Computed properties of AlAgSTe (Pmm2)

AlAgSTe was built from ScCuSTe (Pmm2; itself a randomly generated crystal) by replacing Cu by Ag, then replacing Sc by Al.

How was it computed?
We optimised the atoms and lattice with plane-wave r2SCAN in VASP, keeping the symmetry. We then ran the hybrid HSE06 (PySCF) on the result. For comparison we relaxed it with PBEsol (VASP) and the machine-learned potential PET-OMat-S+D3(BJ).

Computing times, on virtual CPUs of a shared Intel Xeon server
Method | k-points | One run
r2SCAN (VASP) | 7×7×7 | not given
r2SCAN (GPAW) | 7×7×7 | 1.9 min on 2 CPUs
PBEsol (VASP) | 7×7×7 | not given
HSE06 (PySCF) | 4×4×4 | not given
PET-OMat-S+D3(BJ) | n/a | under 1 s on 1 CPU
One run is the wall time to compute the 4-atom cell from scratch, at fixed geometry with those k-points, plus any analysis of its bands, orbitals and charges, which differs between methods.

The cell's proportions changed by 49% as it relaxed. A machine-learned potential finds that this structure, once disturbed, distorts and gains at least 40 meV per atom. Spin-orbit coupling is left out of the properties listed below, though the crystal holds Te. The formation energy's elemental references include the S8 molecule.

What does the calculation predict?
Property | Method and value
Band gap (eV) | r2SCAN gives 0.32, HSE06 gives 0.53, PBEsol gives 0.00
Formation energy (eV/atom) | r2SCAN gives −0.385, PBEsol gives −0.308, PET-OMat-S+D3(BJ) gives −0.320
Volume per atom (Å³) | r2SCAN gives 25.46, PBEsol gives 23.55, PET-OMat-S+D3(BJ) gives 23.12
Harmonic-mean electron mass (m_e) | r2SCAN gives 0.197
Highest TO phonon at Γ (cm⁻¹) | PBEsol gives 331, PET-OMat-S+D3(BJ) gives 333

In r2SCAN the gap is nearly direct; the valence edge is mainly Te p.

What is known of its stability?
At 0 K, PBEsol finds it unstable, with imaginary vibration at the zone centre (down to 98i cm⁻¹).

Where are the atoms?
Orthorhombic, Pmm2 (No. 25), with a = 4.008 Å, b = 4.324 Å, c = 5.877 Å
S 1b (0, 1/2, 0.721)
Al 1d (1/2, 1/2, 0.481)
Ag 1a (0, 0, 0.506)
Te 1c (1/2, 0, 0.185)